Relaxed crystal structures

MgPt2Cd (P4/mmm), relaxed in r2SCAN:
{"group": "P4/mmm", "cell": {"a": 2.967, "c": 7.374}, "sites": [["Mg", "1a", 0, 0, 0], ["Pt", "2h", 0.5, 0.5, 0.2358], ["Cd", "1b", 0, 0, 0.5]]}

MgPd2Cd (P4/mmm), relaxed in r2SCAN:
{"group": "P4/mmm", "cell": {"a": 4.264, "c": 3.583}, "sites": [["Mg", "1a", 0, 0, 0], ["Cd", "1c", 0.5, 0.5, 0], ["Pd", "2e", 0, 0.5, 0.5]]}

MgPd2Zn (P4/mmm), relaxed in r2SCAN:
{"group": "P4/mmm", "cell": {"a": 2.965, "c": 6.726}, "sites": [["Mg", "1a", 0, 0, 0], ["Pd", "2h", 0.5, 0.5, 0.2645], ["Zn", "1b", 0, 0, 0.5]]}

LiMgPt2 (P-6m2), relaxed in r2SCAN:
{"group": "P-6m2", "cell": {"a": 2.866, "c": 8.358}, "sites": [["Mg", "1a", 0, 0, 0], ["Pt", "2h", "1/3", "2/3", 0.2508], ["Li", "1b", 0, 0, 0.5]]}

MgPd2Hg (P4/mmm), relaxed in r2SCAN:
{"group": "P4/mmm", "cell": {"a": 3.039, "c": 7.175}, "sites": [["Mg", "1a", 0, 0, 0], ["Pd", "2h", 0.5, 0.5, 0.2314], ["Hg", "1b", 0, 0, 0.5]]}

CaMgPd2 (P4/mmm), relaxed in r2SCAN:
{"group": "P4/mmm", "cell": {"a": 3.296, "c": 6.816}, "sites": [["Mg", "1a", 0, 0, 0], ["Pd", "2h", 0.5, 0.5, 0.2161], ["Ca", "1b", 0, 0, 0.5]]}

LiMgPd2 (P4/mmm), relaxed in r2SCAN:
{"group": "P4/mmm", "cell": {"a": 3.066, "c": 6.084}, "sites": [["Mg", "1a", 0, 0, 0], ["Pd", "2h", 0.5, 0.5, 0.2622], ["Li", "1b", 0, 0, 0.5]]}

NaMgPd2 (P4/mmm), relaxed in PBE:
{"group": "P4/mmm", "cell": {"a": 3.043, "c": 7.637}, "sites": [["Mg", "1a", 0, 0, 0], ["Pd", "2h", 0.5, 0.5, 0.2156], ["Na", "1b", 0, 0, 0.5]]}

NaMgPt2 (P4/mmm), relaxed in PBE:
{"group": "P4/mmm", "cell": {"a": 2.895, "c": 8.158}, "sites": [["Mg", "1a", 0, 0, 0], ["Pt", "2h", 0.5, 0.5, 0.2216], ["Na", "1b", 0, 0, 0.5]]}

NaMgPd2 (P4/mmm), relaxed in r2SCAN:
{"group": "P4/mmm", "cell": {"a": 3.01, "c": 7.505}, "sites": [["Mg", "1a", 0, 0, 0], ["Pd", "2h", 0.5, 0.5, 0.2172], ["Na", "1b", 0, 0, 0.5]]}

MgPd2Ag (P4/mmm), relaxed in r2SCAN:
{"group": "P4/mmm", "cell": {"a": 3.146, "c": 6.384}, "sites": [["Mg", "1a", 0, 0, 0], ["Pd", "2h", 0.5, 0.5, 0.2364], ["Ag", "1b", 0, 0, 0.5]]}
